Relaxed point defects in Fe5CoHfSc2 (R-3m)

Each is one defect in a periodic cell, named by the atoms that it adds and removes. Nearby atoms may have rearranged, and its site needn't be the most stable one. Unless it was free, the lattice is the bulk crystal's, which may come from another functional.

One Sc vacancy (Co8Fe40Hf8Sc15, net moment 84.1 μB), relaxed in r2SCAN:
71
Lattice="9.9784 0 0 -4.9892 8.6416 0 19.9568 -11.5221 12.1028" pbc="T T T"
Hf 2.509 1.449 0.503
Hf 7.469 1.449 0.503
Hf 4.989 5.744 0.503
Hf 0 5.761 0.526
Fe 3.736 -0.723 2.018
Fe 6.243 -0.723 2.018
Fe 8.725 -0.724 2.008
Fe 11.232 -0.724 2.008
Fe 9.978 1.447 2.008
Fe 4.989 1.455 1.999
Fe 1.242 3.597 2.018
Fe 3.755 3.593 1.999
Fe 6.224 3.593 1.999
Fe 8.737 3.597 2.018
Fe 2.495 5.768 2.018
Fe 7.483 5.768 2.018
Sc 9.978 -2.88 3.54
Sc 7.484 1.44 3.54
Sc 12.473 1.44 3.54
Sc 14.968 -2.881 3.563
Co 9.978 0 4.045
Co 4.989 -0.002 4.055
Co 2.493 4.322 4.055
Co 7.485 4.322 4.055
Sc 7.489 -1.437 4.544
Sc 12.468 -1.437 4.544
Sc 4.989 2.881 4.517
Sc 9.978 2.875 4.544
Fe 9.978 -1.439 6.038
Fe 8.732 0.719 6.038
Fe 11.225 0.719 6.038
Fe 12.473 -5.761 6.05
Fe 17.462 -5.761 6.05
Fe 8.731 -3.6 6.05
Fe 11.226 -3.6 6.05
Fe 13.722 -3.6 6.073
Fe 16.213 -3.6 6.073
Fe 14.968 -1.442 6.073
Fe 6.236 0.72 6.05
Fe 13.72 0.72 6.05
Sc 14.968 -5.949 7.638
Sc 19.957 -5.761 7.567
Sc 12.31 -1.346 7.638
Sc 17.625 -1.346 7.638
Co 17.499 -7.18 8.05
Co 22.414 -7.18 8.05
Co 19.957 -2.923 8.05
Co 14.968 -2.881 8.054
Sc 12.488 -4.312 8.539
Sc 17.447 -4.312 8.539
Sc 14.968 -0.018 8.539
Fe 17.484 -8.63 10.096
Fe 22.43 -8.63 10.096
Fe 16.236 -6.469 10.096
Fe 18.723 -6.473 10.096
Fe 21.191 -6.473 10.096
Fe 23.678 -6.469 10.096
Fe 14.968 -4.339 10.078
Fe 19.957 -4.336 10.096
Fe 13.705 -2.151 10.078
Fe 16.231 -2.151 10.078
Fe 18.709 -2.185 10.096
Fe 21.204 -2.185 10.096
Hf 24.946 -8.642 11.396
Hf 19.957 -8.643 11.585
Hf 17.461 -4.32 11.585
Hf 22.452 -4.32 11.585
Fe 17.463 -7.201 12.097
Fe 22.451 -7.201 12.097
Fe 14.968 -2.881 12.092
Fe 19.957 -2.881 12.097

One Hf vacancy (Co8Fe40Hf7Sc16, net moment 84.1 μB), relaxed in r2SCAN:
71
Lattice="9.9784 0 0 -4.9892 8.6416 0 19.9568 -11.5221 12.1028" pbc="T T T"
Fe 0 0 0
Hf 2.648 1.529 0.447
Hf 7.331 1.529 0.447
Hf 4.989 5.584 0.447
Hf 0 5.761 0.522
Fe 3.74 -0.725 2.013
Fe 6.238 -0.725 2.013
Fe 8.726 -0.723 1.994
Fe 11.23 -0.723 1.994
Fe 9.978 1.446 1.994
Fe 4.989 1.458 2.045
Fe 1.242 3.602 2.013
Fe 3.757 3.592 2.045
Fe 6.221 3.592 2.045
Fe 8.737 3.602 2.013
Fe 2.491 5.765 2.013
Fe 7.488 5.765 2.013
Sc 9.978 -2.877 3.525
Sc 7.487 1.439 3.525
Sc 12.47 1.439 3.525
Sc 14.968 -2.881 3.55
Co 9.978 0 4.049
Co 4.989 -0.008 4.057
Co 2.488 4.325 4.057
Co 7.491 4.325 4.057
Sc 7.493 -1.435 4.527
Sc 12.464 -1.435 4.527
Sc 4.989 2.881 4.539
Sc 9.978 2.87 4.527
Fe 8.732 -3.598 6.048
Fe 11.224 -3.598 6.048
Fe 6.24 0.72 6.048
Fe 13.717 0.72 6.048
Fe 7.486 2.878 6.048
Fe 12.471 2.878 6.048
Fe 13.721 -3.6 6.055
Fe 16.214 -3.6 6.055
Fe 9.978 -1.431 6.078
Fe 14.968 -1.441 6.055
Fe 8.739 0.716 6.078
Fe 11.218 0.716 6.078
Sc 14.968 -5.783 7.583
Sc 19.957 -5.761 7.566
Sc 12.454 -1.429 7.583
Sc 17.481 -1.429 7.583
Co 17.464 -7.2 8.059
Co 22.449 -7.2 8.059
Co 14.968 -2.881 8.052
Co 19.957 -2.883 8.059
Sc 12.476 -4.319 8.551
Sc 17.459 -4.319 8.551
Sc 14.968 -0.004 8.551
Sc 9.978 0 8.809
Fe 17.51 -8.638 10.073
Fe 22.404 -8.638 10.073
Fe 18.725 -6.472 10.089
Fe 21.189 -6.472 10.089
Fe 16.242 -6.442 10.073
Fe 23.672 -6.442 10.073
Fe 14.968 -4.328 10.089
Fe 19.957 -4.338 10.089
Fe 13.714 -2.157 10.089
Fe 16.221 -2.157 10.089
Fe 18.689 -2.203 10.073
Fe 21.225 -2.203 10.073
Hf 19.957 -8.654 11.599
Hf 17.451 -4.314 11.599
Hf 22.463 -4.314 11.599
Fe 17.47 -7.197 12.089
Fe 22.444 -7.197 12.089
Fe 19.957 -2.889 12.089

One Fe vacancy (Co8Fe39Hf8Sc16, net moment 81.1 μB), relaxed in r2SCAN:
71
Lattice="9.9784 0 0 -4.9892 8.6416 0 19.9568 -11.5221 12.1028" pbc="T T T"
Fe 4.989 0 0
Fe -2.495 4.321 0
Fe 2.495 4.321 0
Hf 2.528 1.459 0.503
Hf 7.451 1.459 0.503
Hf 4.989 5.723 0.503
Hf 0 5.761 0.527
Fe 8.74 -0.715 1.932
Fe 11.217 -0.715 1.932
Fe 9.978 1.43 1.932
Fe 3.73 -0.72 2.012
Fe 6.248 -0.72 2.012
Fe 4.989 1.448 2.015
Fe 1.241 3.59 2.012
Fe 3.748 3.597 2.015
Fe 6.23 3.597 2.015
Fe 8.737 3.59 2.012
Fe 2.501 5.771 2.012
Fe 7.478 5.771 2.012
Sc 9.978 -2.873 3.534
Sc 7.49 1.437 3.534
Sc 12.467 1.437 3.534
Sc 14.968 -2.881 3.555
Co 9.978 0 3.997
Co 4.989 0.001 4.057
Co 2.495 4.321 4.057
Co 7.483 4.321 4.057
Sc 7.489 -1.437 4.519
Sc 12.468 -1.437 4.519
Sc 4.989 2.881 4.524
Sc 9.978 2.874 4.519
Fe 9.978 -1.436 6.041
Fe 8.735 0.718 6.041
Fe 11.222 0.718 6.041
Fe 12.479 -5.761 6.051
Fe 17.456 -5.761 6.051
Fe 8.728 -3.596 6.051
Fe 11.229 -3.596 6.051
Fe 13.724 -3.599 6.062
Fe 16.212 -3.599 6.062
Fe 14.968 -1.444 6.062
Fe 6.239 0.715 6.051
Fe 13.717 0.715 6.051
Sc 14.968 -5.755 7.584
Sc 19.957 -5.761 7.578
Sc 12.478 -1.443 7.584
Sc 17.457 -1.443 7.584
Co 17.463 -7.201 8.046
Co 22.451 -7.201 8.046
Co 19.957 -2.881 8.046
Co 14.968 -2.881 8.106
Sc 9.978 0 8.548
Sc 12.479 -4.317 8.569
Sc 17.456 -4.317 8.569
Sc 14.968 -0.007 8.569
Fe 17.468 -8.652 10.091
Fe 22.445 -8.652 10.091
Fe 16.209 -6.471 10.091
Fe 18.716 -6.477 10.087
Fe 21.198 -6.477 10.087
Fe 23.705 -6.471 10.091
Fe 19.957 -4.328 10.087
Fe 18.698 -2.161 10.091
Fe 21.216 -2.161 10.091
Fe 14.968 -4.31 10.171
Fe 13.729 -2.166 10.171
Fe 16.206 -2.166 10.171
Hf 19.957 -8.604 11.6
Hf 24.946 -8.642 11.576
Hf 17.495 -4.34 11.6
Hf 22.418 -4.34 11.6

One Co vacancy (Co7Fe40Hf8Sc16, net moment 81.6 μB), relaxed in r2SCAN:
71
Lattice="9.9784 0 0 -4.9892 8.6416 0 19.9568 -11.5221 12.1028" pbc="T T T"
Fe 4.989 0.001 -0.001
Fe 9.978 0 0.033
Fe -2.496 4.32 -0.001
Fe 2.496 4.32 -0.001
Hf 2.494 1.44 0.519
Hf 7.485 1.44 0.519
Hf 0 5.761 0.505
Hf 4.989 5.762 0.519
Fe 3.727 -0.719 2.017
Fe 6.251 -0.719 2.017
Fe 8.729 -0.721 2.036
Fe 11.228 -0.721 2.036
Fe 4.989 1.447 2.018
Fe 9.978 1.443 2.036
Fe 1.241 3.587 2.017
Fe 3.747 3.598 2.018
Fe 6.231 3.598 2.018
Fe 8.738 3.587 2.017
Fe 2.503 5.773 2.017
Fe 7.476 5.773 2.017
Sc 14.968 -2.881 3.534
Sc 9.978 -2.92 3.554
Sc 7.449 1.46 3.554
Sc 12.507 1.46 3.554
Co 4.989 -0.002 4.051
Co 2.493 4.322 4.051
Co 7.486 4.322 4.051
Sc 7.451 -1.459 4.518
Sc 12.505 -1.459 4.518
Sc 4.989 2.881 4.531
Sc 9.978 2.918 4.518
Fe 8.729 -3.592 6.046
Fe 11.228 -3.592 6.046
Fe 13.722 -3.6 6.044
Fe 16.214 -3.6 6.044
Fe 9.978 -1.423 6.049
Fe 14.968 -1.442 6.044
Fe 6.243 0.714 6.046
Fe 8.746 0.711 6.049
Fe 11.21 0.711 6.049
Fe 13.714 0.714 6.046
Fe 7.493 2.878 6.046
Fe 12.464 2.878 6.046
Sc 14.968 -5.763 7.569
Sc 19.957 -5.761 7.578
Sc 12.471 -1.439 7.569
Sc 17.464 -1.439 7.569
Co 17.464 -7.2 8.045
Co 22.449 -7.2 8.045
Co 14.968 -2.881 8.045
Co 19.957 -2.883 8.045
Sc 9.978 0 8.547
Sc 12.477 -4.318 8.554
Sc 17.458 -4.318 8.554
Sc 14.968 -0.005 8.554
Fe 17.463 -8.65 10.085
Fe 22.45 -8.65 10.085
Fe 16.208 -6.476 10.085
Fe 18.715 -6.478 10.085
Fe 21.198 -6.478 10.085
Fe 23.705 -6.476 10.085
Fe 14.968 -4.324 10.092
Fe 19.957 -4.327 10.085
Fe 13.717 -2.159 10.092
Fe 16.218 -2.159 10.092
Fe 18.702 -2.157 10.085
Fe 21.212 -2.157 10.085
Hf 19.957 -8.642 11.587
Hf 24.946 -8.642 11.588
Hf 17.462 -4.321 11.587
Hf 22.451 -4.321 11.587
